Relaxed structures from a DFT study of MgCp2 adsorbed on hydroxylated monoclinic HfO2(-111), with 2.3 terminal OH and 2.3 bridging OH per nm²

They can include metastable forms and reference structures, such as a clean host or a free molecule. Learned potentials proposed many of the starting structures, and made any amorphous part.

A slab (C10H22Hf36MgO78), relaxed in r2SCAN+rVV10 with the first 45 atoms held:
147
Lattice="11.8704 0 0 -4.9449 11.0328 0 0 0 32" pbc="T T F"
H 5.751 0.775 5.004
H 0.148 4.439 5
H 6.411 8.122 5.001
O 6.536 0.742 5.556
O 0.933 4.409 5.553
O 7.196 8.091 5.554
H 7.313 2.317 5.789
H 1.708 5.995 5.787
H -3.897 9.674 5.787
O 7.827 3.063 6.194
O 2.221 6.74 6.193
O -3.384 10.418 6.194
O 10.59 0.437 6.717
O 4.985 4.115 6.717
O -0.62 7.793 6.717
O 4.18 0.523 6.891
O -1.425 4.201 6.891
O 4.84 7.878 6.891
O 1.743 1.992 7.309
Hf 9.5 2.307 7.263
O 8.008 5.67 7.308
Hf 3.895 5.984 7.263
O 2.403 9.348 7.307
Hf -1.71 9.662 7.263
Hf 6.26 0.164 7.485
O 8.253 0.694 7.528
Hf 3.756 2.563 7.468
Hf 0.655 3.841 7.484
O 2.648 4.372 7.528
Hf -1.849 6.241 7.467
Hf 6.92 7.519 7.484
O -2.957 8.05 7.527
Hf 4.416 9.918 7.467
Hf 0.508 0.409 7.787
Hf 6.774 4.087 7.787
Hf 1.168 7.764 7.787
O 5.817 2.115 8.188
O 0.213 5.793 8.187
O 6.478 9.47 8.187
O -0.555 2.245 8.378
O 5.71 5.923 8.378
O 0.104 9.6 8.378
O 8.502 3.201 8.729
O 2.897 6.879 8.728
O -2.708 10.556 8.728
O 3.703 2.765 9.436
O -1.91 6.43 9.426
O 4.356 10.131 9.441
O 6.626 0.156 9.799
O 1.002 3.815 9.79
O 7.269 7.503 9.785
O 0.202 0.31 9.943
O 6.472 3.966 9.942
O 0.871 7.66 9.936
Hf 5.499 1.976 10.296
Hf -0.111 5.646 10.286
Hf 6.139 9.343 10.308
Hf 5.997 5.95 10.53
Hf 0.394 9.641 10.537
O 4.225 0.419 10.599
Hf -0.276 2.28 10.6
O -1.382 4.087 10.635
O 4.882 7.763 10.612
O 9.618 1.676 10.686
O 4.021 5.346 10.665
Hf 2.906 7.159 10.748
O -1.581 9.049 10.67
Hf -2.704 10.866 10.744
Hf 8.52 3.482 10.758
Hf 8.377 0.108 11.02
Hf 2.751 3.79 10.983
Hf -2.846 7.489 10.954
O 8.044 5.455 11.348
O 1.76 1.806 11.361
O 2.436 9.146 11.361
O 1.623 5.614 11.491
O -3.972 9.327 11.483
O 7.234 1.949 11.552
O -1.036 6.704 11.811
O 4.551 2.976 11.86
O 5.205 10.347 11.875
O -0.318 2.51 12.645
O 5.98 6.195 12.552
O 0.399 9.943 12.567
O 3.189 7.149 12.89
O -2.392 10.886 12.905
O 8.829 3.493 12.976
O -3.181 7.375 13.018
O 2.43 3.666 13.083
O 3.105 11.031 13.143
Hf 1.443 1.684 13.51
Hf 7.73 5.365 13.476
Hf 2.132 9.013 13.479
O 6.268 8.721 13.733
Hf 7.608 1.947 13.816
Hf 4.489 3.214 13.814
O -0.006 5.082 13.779
Hf 1.986 5.592 13.812
Hf -1.1 6.936 13.757
Hf -3.609 9.281 13.77
O 5.63 1.408 13.875
Hf 5.169 10.524 13.894
O 0.259 0.071 14.006
O 6.511 3.773 14
Hf 5 7.117 14.013
O 0.913 7.456 13.978
Hf -0.606 10.832 14.031
Hf -1.271 3.545 14.193
O 4.068 5.231 14.417
O -2.341 5.452 14.427
O -1.525 8.948 14.386
O 3.901 8.93 14.492
O 9.665 1.525 14.562
O 3.268 1.659 14.565
O 0.496 2.7 15.102
O 6.69 6.388 15.066
O 1.084 10.029 15.109
H 7.214 7.149 15.452
H 1.001 3.421 15.55
H 1.624 10.707 15.551
O -3.848 8.597 15.674
O 1.719 5.06 15.756
O 7.515 1.516 15.889
H 5.863 9.406 15.884
H -3.076 8.544 16.243
H -0.926 4.671 16.32
H 2.5 5.065 16.316
H 6.82 1.899 16.431
H 8.285 5.256 16.404
Mg 9.39 1.27 16.617
C 5.429 10.106 16.588
C -1.727 4.025 16.691
H 3.299 9.439 16.816
C 8.811 4.49 16.945
C 4.151 9.96 17.224
H -4.545 11.011 17.331
C 6.284 10.785 17.509
C 10.44 3.058 17.709
H -0.459 2.619 17.884
C 8.293 3.785 18.017
H 7.293 3.884 18.418
C 9.293 2.903 18.5
C 4.224 10.587 18.472
C 10.493 0.038 18.654
H 3.412 10.679 19.18
H 9.197 2.257 19.359
H 10.85 0.585 19.514

A slab (C10H22Hf36MgO78), relaxed in r2SCAN+rVV10 with the first 45 atoms held:
147
Lattice="11.8704 0 0 -4.9449 11.0328 0 0 0 32" pbc="T T F"
H 5.751 0.775 5.004
H 0.148 4.439 5
H 6.411 8.122 5.001
O 6.536 0.742 5.556
O 0.933 4.409 5.553
O 7.196 8.091 5.554
H 7.313 2.317 5.789
H 1.708 5.995 5.787
H -3.897 9.674 5.787
O 7.827 3.063 6.194
O 2.221 6.74 6.193
O -3.384 10.418 6.194
O 10.59 0.437 6.717
O 4.985 4.115 6.717
O -0.62 7.793 6.717
O 4.18 0.523 6.891
O -1.425 4.201 6.891
O 4.84 7.878 6.891
O 1.743 1.992 7.309
Hf 9.5 2.307 7.263
O 8.008 5.67 7.308
Hf 3.895 5.984 7.263
O 2.403 9.348 7.307
Hf -1.71 9.662 7.263
Hf 6.26 0.164 7.485
O 8.253 0.694 7.528
Hf 3.756 2.563 7.468
Hf 0.655 3.841 7.484
O 2.648 4.372 7.528
Hf -1.849 6.241 7.467
Hf 6.92 7.519 7.484
O -2.957 8.05 7.527
Hf 4.416 9.918 7.467
Hf 0.508 0.409 7.787
Hf 6.774 4.087 7.787
Hf 1.168 7.764 7.787
O 5.817 2.115 8.188
O 0.213 5.793 8.187
O 6.478 9.47 8.187
O -0.555 2.245 8.378
O 5.71 5.923 8.378
O 0.104 9.6 8.378
O 8.502 3.201 8.729
O 2.897 6.879 8.728
O -2.708 10.556 8.728
O 3.691 2.756 9.432
O -1.899 6.453 9.445
O 4.357 10.108 9.43
O 6.609 0.139 9.777
O 1.006 3.839 9.792
O 7.277 7.505 9.806
O 0.203 0.294 9.935
O 6.466 3.981 9.944
O 0.87 7.652 9.94
Hf 5.493 1.973 10.29
Hf -0.124 5.667 10.312
Hf 6.158 9.327 10.295
Hf -0.27 2.277 10.538
Hf 0.393 9.625 10.546
O 4.23 0.406 10.637
O -1.38 4.096 10.623
Hf 5.993 5.961 10.587
O 4.881 7.77 10.627
O 9.627 1.682 10.662
Hf 8.507 3.495 10.746
O 4.007 5.359 10.679
Hf 2.915 7.179 10.748
O -1.584 9.033 10.672
Hf -2.7 10.843 10.748
Hf 8.361 0.12 10.967
Hf 2.754 3.786 10.973
Hf -2.835 7.468 11.017
O 1.765 1.788 11.338
O 8.044 5.477 11.346
O 2.434 9.149 11.356
O 7.231 1.947 11.48
O 1.633 5.639 11.533
O -3.971 9.303 11.515
O 4.539 2.999 11.83
O 5.215 10.373 11.829
O -1.02 6.693 11.898
O -0.273 2.543 12.569
O 5.959 6.188 12.609
O 0.373 9.825 12.587
O 8.791 3.486 12.889
O -2.421 10.893 12.909
O 3.16 7.226 12.967
O 2.392 3.623 13.074
O -3.174 7.33 13.113
O 3.071 11.027 13.054
Hf 1.474 1.672 13.494
Hf 7.698 5.341 13.475
Hf 2.133 9.057 13.52
O 5.597 1.359 13.695
Hf 2.038 5.582 13.743
Hf 7.585 1.92 13.79
Hf 4.497 3.184 13.79
O 0.022 5.088 13.825
O 6.23 8.745 13.762
Hf -3.636 9.284 13.81
Hf 5.156 10.591 13.786
Hf -1.135 6.874 13.908
O 0.237 0.103 13.989
Hf -1.271 3.467 14.016
O 6.501 3.741 14.013
Hf -0.614 10.818 14.017
Hf 4.971 7.18 14.183
O 4.042 5.17 14.292
O 0.962 7.441 14.328
O 9.659 1.581 14.408
O -1.565 8.956 14.361
O -2.358 5.27 14.5
O 3.902 9.116 14.528
O 3.262 1.65 14.575
O 6.786 6.376 15.048
O 0.407 2.698 15.108
O 1.063 10.083 15.119
H 7.259 7.106 15.509
H 1.576 10.856 15.494
H 0.912 3.397 15.56
O 7.291 1.313 15.716
O 1.825 5.266 15.813
O 7.922 8.782 15.751
H -2.252 7.048 16
H 8.074 1.276 16.271
H 2.668 5.128 16.277
Mg 1.07 7 16.448
H 5.395 8.021 16.381
H -3.245 8.819 16.405
C -1.367 7.042 16.624
C 4.582 7.319 16.602
H -0.958 9.225 16.932
H 5.688 5.424 17.007
H 3.04 8.873 17.122
H -1.282 4.891 17.217
C 4.852 6.065 17.242
C 3.393 7.854 17.236
C -0.843 8.207 17.27
C -1.003 5.916 17.416
C 3.853 5.807 18.162
C 2.98 6.931 18.197
C -0.14 7.787 18.403
C -0.233 6.367 18.488
H 3.757 4.919 18.771
H 2.188 7.069 18.913
H 0.391 8.433 19.087
H 0.229 5.744 19.239

A slab (C10H22Hf36MgO78), relaxed in r2SCAN+rVV10 with the first 45 atoms held:
147
Lattice="11.8704 0 0 -4.9449 11.0328 0 0 0 32" pbc="T T F"
H 5.751 0.775 5.004
H 0.148 4.439 5
H 6.411 8.122 5.001
O 6.536 0.742 5.556
O 0.933 4.409 5.553
O 7.196 8.091 5.554
H 7.313 2.317 5.789
H 1.708 5.995 5.787
H -3.897 9.674 5.787
O 7.827 3.063 6.194
O 2.221 6.74 6.193
O -3.384 10.418 6.194
O 10.59 0.437 6.717
O 4.985 4.115 6.717
O -0.62 7.793 6.717
O 4.18 0.523 6.891
O -1.425 4.201 6.891
O 4.84 7.878 6.891
O 1.743 1.992 7.309
Hf 9.5 2.307 7.263
O 8.008 5.67 7.308
Hf 3.895 5.984 7.263
O 2.403 9.348 7.307
Hf -1.71 9.662 7.263
Hf 6.26 0.164 7.485
O 8.253 0.694 7.528
Hf 3.756 2.563 7.468
Hf 0.655 3.841 7.484
O 2.648 4.372 7.528
Hf -1.849 6.241 7.467
Hf 6.92 7.519 7.484
O -2.957 8.05 7.527
Hf 4.416 9.918 7.467
Hf 0.508 0.409 7.787
Hf 6.774 4.087 7.787
Hf 1.168 7.764 7.787
O 5.817 2.115 8.188
O 0.213 5.793 8.187
O 6.478 9.47 8.187
O -0.555 2.245 8.378
O 5.71 5.923 8.378
O 0.104 9.6 8.378
O 8.502 3.201 8.729
O 2.897 6.879 8.728
O -2.708 10.556 8.728
O 3.702 2.777 9.432
O -1.905 6.459 9.438
O 4.365 10.127 9.436
O 6.618 0.143 9.786
O 1.007 3.834 9.783
O 7.28 7.508 9.795
O 0.205 0.298 9.943
O 6.471 3.979 9.94
O 0.862 7.655 9.94
Hf 5.493 1.978 10.295
Hf -0.12 5.659 10.303
Hf 6.152 9.332 10.295
Hf -0.266 2.283 10.543
Hf 6 5.96 10.547
Hf 0.392 9.634 10.546
O 4.222 0.416 10.593
O -1.387 4.091 10.596
O 4.885 7.766 10.601
O 9.633 1.67 10.692
O 4.027 5.362 10.688
O -1.587 9.04 10.694
Hf -2.696 10.86 10.745
Hf 8.511 3.487 10.752
Hf 2.906 7.172 10.754
Hf 8.361 0.11 10.993
Hf 2.755 3.803 10.982
Hf -2.843 7.471 11.005
O 1.774 1.807 11.34
O 8.033 5.469 11.356
O 2.432 9.144 11.354
O 7.236 1.942 11.498
O 1.628 5.632 11.505
O -3.975 9.31 11.52
O 4.548 3.001 11.846
O -1.07 6.666 11.871
O 5.202 10.311 11.869
O -0.259 2.588 12.562
O 6.004 6.266 12.586
O 0.404 9.935 12.565
O 8.806 3.51 12.906
O 3.211 7.196 12.92
O -2.392 10.916 12.903
O 2.435 3.674 13.081
O -3.2 7.339 13.12
O 3.091 11.014 13.091
Hf 1.481 1.709 13.496
Hf 7.747 5.343 13.495
Hf 2.125 9.034 13.506
O 5.604 1.401 13.748
Hf 7.6 1.921 13.811
Hf 4.501 3.218 13.809
O -0.004 5.077 13.779
Hf 1.986 5.611 13.815
Hf -3.593 9.335 13.758
Hf 5.158 10.571 13.831
O 0.231 0.132 13.891
Hf -1.123 6.887 13.852
O 6.299 8.769 13.917
Hf -1.257 3.471 14.036
O 6.511 3.766 13.977
O 0.904 7.455 13.997
Hf -0.588 10.84 14.036
Hf 5.01 7.148 14.056
O -1.522 8.924 14.289
O 9.681 1.569 14.391
O 4.071 5.256 14.414
O 3.27 1.677 14.569
O -2.358 5.299 14.555
O 3.91 8.998 14.553
O 0.424 2.709 15.097
O 6.674 6.309 15.116
O 1.076 10.069 15.1
H 0.935 3.456 15.509
H 1.594 10.813 15.509
O 7.331 1.327 15.732
O 1.714 5.009 15.737
H 7.225 6.729 15.796
O -3.578 9.344 15.822
H -2.721 8.945 16.081
H 8.098 1.269 16.311
H 2.491 4.974 16.3
H 11.164 1.041 16.477
H -0.922 6.7 16.497
H 4.527 9.928 16.58
H 8.545 5.682 17.129
C -1.683 7.182 17.108
C 11.018 0.363 17.306
C 5.218 10.264 17.344
C -2.926 6.626 17.475
Mg 7.455 9.477 17.572
H -0.604 8.993 17.81
C -1.48 8.36 17.853
C 8.37 7.455 18.461
C -0.19 0.447 18.555
C 5.349 9.656 18.623
C -2.592 8.537 18.703
H 0.517 1.211 18.842
H 4.802 8.793 18.973
H 7.499 7.213 19.06
C 6.278 10.413 19.371
H -2.663 9.258 19.509
H 6.583 10.215 20.388
